Relaxed structures from a DFT study of gaseous Ge(vinyl); name: vinylgermanium

They can include metastable forms and fragments. An ion may have rearranged or come apart. Learned potentials proposed many of the starting structures.

The neutral form of Ge(vinyl) (2 C, 1 Ge and 3 H atoms, doublet), relaxed in ωB97X-D3(BJ):
6
pbc="F F F"
Ge 0.975 -0.075 1.974
C -0.357 -0.393 -0.49
C 0.203 0.54 0.29
H -0.633 -0.206 -1.527
H -0.557 -1.397 -0.119
H 0.369 1.531 -0.128

The cation of Ge(vinyl) (2 C, 1 Ge and 3 H atoms, charge +1, singlet), relaxed in ωB97X-D3(BJ):
6
pbc="F F F"
Ge -0.573 -0.808 1.672
C -0.182 0.499 -0.335
C 0.45 -0.604 0.107
H 0.055 1.03 -1.255
H -1.02 0.966 0.22
H 1.27 -1.084 -0.41

The anion of Ge(vinyl) (2 C, 1 Ge and 3 H atoms, charge -1, triplet), relaxed in ωB97X-D3(BJ):
6
pbc="F F F"
Ge -0.118 -1.036 -2.082
C 0.136 0.638 0.404
C -0.134 -0.559 -0.15
H 0.402 1.496 -0.214
H 0.104 0.814 1.481
H -0.39 -1.353 0.561
